Relaxed structures from a DFT study of Si(nPr)(OMe)3 adsorbed on hydroxylated monoclinic ZrO2(-111), with 4.5 bridging OH per nm²

They can include metastable forms and reference structures, such as a clean host or a free molecule. Learned potentials proposed many of the starting structures, and made any amorphous part.

A slab (C6H28O81SiZr36), relaxed in r2SCAN+rVV10 with the first 45 atoms held:
152
Lattice="11.9703 0 0 -4.9808 11.1149 0 0 0 34" pbc="T T F"
H 0.136 2.003 5.001
H 6.455 5.707 5.001
H 0.808 9.414 5
H 7.439 2.711 5.131
H 1.79 6.416 5.131
H -3.862 10.115 5.135
O -0.314 2.757 5.399
O 6.005 6.461 5.4
O 0.357 10.167 5.4
O 7.946 3.331 5.665
O 2.297 7.037 5.664
O -3.355 10.739 5.665
O 10.665 0.424 6.316
O 5.014 4.129 6.315
O -0.636 7.834 6.316
O 4.149 0.677 6.63
O 8.146 0.699 6.563
Zr 9.684 2.355 6.648
O -1.501 4.382 6.631
O 2.496 4.404 6.561
Zr 4.033 6.059 6.648
O -3.155 8.109 6.562
O 4.819 8.087 6.63
Zr -1.617 9.764 6.647
Zr 3.741 2.632 7.046
Zr -1.91 6.337 7.046
Zr 4.411 10.042 7.046
Zr 6.226 0.108 7.101
Zr 0.575 3.813 7.1
Zr 6.894 7.518 7.101
O 1.75 2.014 7.175
O 8.07 5.719 7.178
O 2.42 9.424 7.178
Zr 0.501 0.4 7.405
Zr 6.821 4.106 7.405
Zr 1.17 7.811 7.405
O 5.89 2.14 7.743
O 0.24 5.845 7.743
O 6.559 9.55 7.743
O -0.659 2.231 8.026
O 5.661 5.936 8.027
O 0.011 9.641 8.027
O 8.57 3.07 8.241
O 2.919 6.775 8.241
O -2.731 10.48 8.24
O 3.811 3.055 8.961
O -1.852 6.728 8.991
O 4.468 10.44 8.99
O 6.692 0.193 9.312
O 1.022 3.909 9.299
O 7.354 7.595 9.331
O 0.235 0.311 9.54
O 6.569 4.019 9.549
O 0.924 7.746 9.545
Zr 5.569 2.027 9.835
Zr -0.096 5.747 9.838
Zr 6.216 9.444 9.863
O 4.24 0.457 9.956
O -1.406 4.178 10.028
O 4.913 7.867 9.998
Zr -0.281 2.338 10.144
Zr 6.056 6.029 10.199
Zr 0.384 9.765 10.158
Zr -2.679 10.962 10.241
Zr 8.613 3.567 10.301
Zr 2.976 7.277 10.253
O 9.76 1.739 10.45
O -1.553 9.136 10.439
Zr 2.762 3.874 10.537
O 4.102 5.433 10.459
Zr 8.45 0.172 10.603
Zr -2.892 7.556 10.602
O 1.775 1.881 10.835
O 8.129 5.577 10.922
O 2.451 9.322 10.912
O 7.306 1.97 11.096
O 1.647 5.72 11.093
O -3.996 9.406 11.109
O 4.414 2.774 11.377
O -1.09 6.61 11.447
O 5.196 10.284 11.457
O -0.18 2.856 12.18
O 6.135 6.636 12.192
O 0.463 10.329 12.188
O 3.339 7.379 12.377
O -2.301 11.081 12.374
O 9.052 3.62 12.473
O 2.458 3.793 12.659
O 6.468 3.92 12.695
O -3.193 7.478 12.717
O 8.206 0.189 12.767
Zr 1.569 1.78 12.974
Zr 2.187 9.246 13.022
Zr 7.806 5.452 13.129
O 0.245 0.224 13.177
Zr 7.641 2.192 13.342
Zr 4.568 3.318 13.269
Zr 2.171 5.835 13.297
O 0.957 7.654 13.279
Zr -3.556 9.514 13.304
Zr -1.048 7.046 13.365
Zr 5.28 10.71 13.449
Zr -1.161 3.712 13.734
Zr 4.984 7.307 13.74
O 5.779 1.603 13.807
O 4.205 5.254 13.793
O -1.455 8.991 13.813
O 6.483 8.956 13.796
Zr -0.698 10.995 13.767
O 0.249 5.266 13.863
O 3.323 1.789 14.092
O -2.252 5.512 14.086
O 3.978 9.185 14.064
O 9.853 1.708 14.213
O 0.54 2.582 14.707
O 7.638 3.877 14.77
O 6.644 6.371 14.776
O 1.094 10.107 14.753
O 3.012 6.87 15.031
O -2.735 10.598 15.006
H 1.665 10.782 15.147
H 1.085 3.116 15.291
H 6.504 5.601 15.341
H 1.756 0.229 15.373
H 8.383 3.893 15.381
H 2.539 7.625 15.398
O 8.009 1.354 15.742
O 5.398 11.054 15.682
Si 9.702 1.545 15.928
O 10.102 3.326 15.87
H 5.888 9.123 16.123
H 6.071 1.607 16.337
H -1.688 5.282 16.423
C 5.35 9.949 16.586
C 7.067 1.622 16.781
H 4.314 9.652 16.766
C -1.794 4.31 16.904
H 7.229 2.61 17.218
H 9.26 4.319 17.5
H 5.834 10.194 17.529
H 7.134 0.863 17.564
H -0.946 4.131 17.564
H 0.04 0.667 17.698
H 0.015 2.396 17.747
C 10.008 1.502 17.803
H 9.542 0.61 18.234
C -0.47 1.511 18.171
H 9.517 2.341 18.303
C -0.231 1.472 19.675
H 0.833 1.475 19.918
H 11.297 0.574 20.114
H -0.691 2.335 20.165

A slab (C6H28O81SiZr36), relaxed in r2SCAN+rVV10 with the first 45 atoms held:
152
Lattice="11.9703 0 0 -4.9808 11.1149 0 0 0 34" pbc="T T F"
H 0.136 2.003 5.001
H 6.455 5.707 5.001
H 0.808 9.414 5
H 7.439 2.711 5.131
H 1.79 6.416 5.131
H -3.862 10.115 5.135
O -0.314 2.757 5.399
O 6.005 6.461 5.4
O 0.357 10.167 5.4
O 7.946 3.331 5.665
O 2.297 7.037 5.664
O -3.355 10.739 5.665
O 10.665 0.424 6.316
O 5.014 4.129 6.315
O -0.636 7.834 6.316
O 4.149 0.677 6.63
O 8.146 0.699 6.563
Zr 9.684 2.355 6.648
O -1.501 4.382 6.631
O 2.496 4.404 6.561
Zr 4.033 6.059 6.648
O -3.155 8.109 6.562
O 4.819 8.087 6.63
Zr -1.617 9.764 6.647
Zr 3.741 2.632 7.046
Zr -1.91 6.337 7.046
Zr 4.411 10.042 7.046
Zr 6.226 0.108 7.101
Zr 0.575 3.813 7.1
Zr 6.894 7.518 7.101
O 1.75 2.014 7.175
O 8.07 5.719 7.178
O 2.42 9.424 7.178
Zr 0.501 0.4 7.405
Zr 6.821 4.106 7.405
Zr 1.17 7.811 7.405
O 5.89 2.14 7.743
O 0.24 5.845 7.743
O 6.559 9.55 7.743
O -0.659 2.231 8.026
O 5.661 5.936 8.027
O 0.011 9.641 8.027
O 8.57 3.07 8.241
O 2.919 6.775 8.241
O -2.731 10.48 8.24
O 3.796 3.022 8.975
O -1.861 6.703 9.002
O 4.473 10.427 8.991
O 6.684 0.177 9.301
O 1.022 3.913 9.312
O 7.364 7.597 9.338
O 0.24 0.306 9.543
O 6.569 4.029 9.543
O 0.914 7.728 9.545
Zr 5.566 2.027 9.836
Zr -0.109 5.744 9.865
Zr 6.233 9.442 9.858
O 4.252 0.463 10.027
O 4.921 7.882 10.015
Zr -0.271 2.335 10.141
O -1.412 4.165 10.051
Zr 6.045 6.046 10.171
Zr 0.392 9.743 10.164
Zr -2.675 10.956 10.245
Zr 8.612 3.531 10.29
Zr 2.972 7.272 10.252
O 9.756 1.721 10.435
O 4.088 5.452 10.404
O -1.564 9.129 10.403
Zr 8.425 0.163 10.579
Zr 2.776 3.882 10.559
Zr -2.858 7.552 10.627
O 1.8 1.874 10.833
O 8.099 5.549 10.932
O 2.46 9.295 10.887
O 7.289 1.976 11.063
O 1.654 5.716 11.112
O -3.991 9.397 11.126
O 4.554 2.947 11.401
O -1.095 6.602 11.484
O 5.217 10.304 11.463
O -0.18 2.838 12.157
O 6.075 6.523 12.202
O 0.441 10.173 12.186
O 3.331 7.382 12.395
O -2.297 11.079 12.382
O 8.93 3.572 12.49
O 8.131 0.071 12.698
O 2.456 3.753 12.657
O -3.225 7.45 12.738
Zr 1.569 1.767 12.977
Zr 2.185 9.193 13.024
Zr 7.812 5.451 13.054
O 0.258 0.189 13.202
Zr 4.572 3.259 13.345
Zr 2.139 5.805 13.305
Zr -3.551 9.498 13.316
Zr 7.718 2.019 13.417
O 0.944 7.595 13.359
Zr 5.264 10.73 13.405
O 6.58 3.861 13.451
Zr -1.067 6.962 13.479
O 5.698 1.435 13.579
Zr -1.222 3.554 13.729
Zr -0.684 10.971 13.748
O 0.227 5.161 13.812
O 4.169 5.239 13.793
Zr 4.964 7.272 13.79
O -1.472 8.936 13.786
O 6.502 8.946 13.894
O 9.835 1.621 13.98
O 3.299 1.791 14.146
O -2.35 5.38 14.05
O 3.999 9.198 14.106
O 0.49 2.482 14.682
O 6.698 6.338 14.785
O 1.108 10.091 14.763
O 3.04 6.878 15.049
O -2.678 10.558 15.031
H 0.997 3.076 15.244
H 7.205 7.048 15.194
H 1.648 10.788 15.165
H 1.849 0.213 15.392
H 2.604 7.663 15.401
O 7.653 1.922 15.457
H 6.797 2.133 15.842
H 1.899 4.553 15.932
O -0.912 6.802 15.879
O -1.249 4.066 16.085
H 0.241 8.5 16.232
H -1.513 8.736 16.326
C -0.694 8.065 16.58
H -0.773 2.154 16.728
H 9.453 2.529 16.657
C 10.438 2.907 16.932
Si -0.821 5.467 16.879
C 1.85 4.36 17.011
H 8.34 5.269 16.967
H 1.482 3.336 17.148
H 3.921 3.727 17.116
H 3.673 5.46 17.337
H 8.538 6.964 17.474
C 3.263 4.475 17.565
H 1.311 6.35 17.619
C 0.867 5.348 17.65
H -0.668 7.898 17.659
C 8.69 5.921 17.773
H 10.457 3.201 17.983
O -1.903 5.693 18.079
H 3.273 4.329 18.648
H 0.744 5.11 18.713
H 8.109 5.725 18.673

The free adsorbate (C6H16O3Si), relaxed in r2SCAN+rVV10:
26
C6H16O3Si
Si -0.34 -0.2 -0.88
C 2.036 0.065 2.619
C 1.651 0.097 1.146
C 0.163 -0.189 0.912
H 3.1 0.264 2.763
H 1.476 0.812 3.185
H 1.816 -0.912 3.057
H 1.912 1.072 0.723
H 2.249 -0.634 0.592
H -0.094 -1.17 1.33
H -0.447 0.527 1.476
C 0.199 -2.692 -1.708
O 0.487 -1.305 -1.737
H 0.386 -3.117 -0.716
H 0.854 -3.187 -2.424
H -0.841 -2.885 -1.982
C -2.968 0.271 -0.63
O -1.923 -0.601 -1.019
H -2.932 1.208 -1.196
H -3.919 -0.22 -0.834
H -2.922 0.503 0.44
C 0.01 2.503 -0.995
O -0.009 1.226 -1.596
H -0.799 3.114 -1.401
H -0.104 2.456 0.093
H 0.961 2.992 -1.219
